Relaxed crystal structures

LiYGa4 (P-6m2), relaxed in r2SCAN:
{"group": "P-6m2", "cell": {"a": 4.297, "c": 6.911}, "sites": [["Li", "1a", 0, 0, 0], ["Y", "1b", 0, 0, 0.5], ["Ga", "2h", "1/3", "2/3", 0.1891], ["Ga", "2i", "2/3", "1/3", 0.2769]]}

Ca5Ga2N4 (Cmce), relaxed in PBEsol:
{"group": "Cmce", "cell": {"a": 4.813, "b": 11.037, "c": 14.126}, "sites": [["Ca", "4a", 0, 0, 0], ["Ca", "8f", 0, 0.116, 0.3265], ["Ca", "8f", 0, 0.2283, 0.5806], ["Ga", "8f", 0, 0.0938, 0.8065], ["N", "8f", 0, 0.0803, 0.157], ["N", "8f", 0, 0.1945, 0.9202]]}

YNiGa4 (Cmcm), relaxed in r2SCAN:
{"group": "Cmcm", "cell": {"a": 4.06, "b": 15.184, "c": 6.543}, "sites": [["Y", "4c", 0, 0.3815, 0.25], ["Ni", "4c", 0, 0.7242, 0.25], ["Ga", "4a", 0, 0, 0], ["Ga", "4c", 0, 0.5717, 0.25], ["Ga", "8f", 0, 0.1865, 0.0524]]}

YPdGa2 (Cmcm), relaxed in r2SCAN:
{"group": "Cmcm", "cell": {"a": 4.409, "b": 10.11, "c": 6.578}, "sites": [["Y", "4c", 0, 0.0888, 0.25], ["Pd", "4c", 0, 0.799, 0.25], ["Ga", "8f", 0, 0.3727, 0.0548]]}

YIrGa (Pnma), relaxed in r2SCAN:
{"group": "Pnma", "cell": {"a": 6.834, "b": 4.318, "c": 7.702}, "sites": [["Y", "4c", 0.0217, 0.25, 0.1893], ["Ir", "4c", 0.2734, 0.25, 0.8913], ["Ga", "4c", 0.1582, 0.25, 0.5701]]}

YZnGa (P63/mmc), relaxed in r2SCAN:
{"group": "P6_3/mmc", "cell": {"a": 4.344, "c": 7.376}, "sites": [["Y", "2a", 0, 0, 0], ["Zn", "2c", "1/3", "2/3", 0.25], ["Ga", "2d", "1/3", "2/3", 0.75]]}
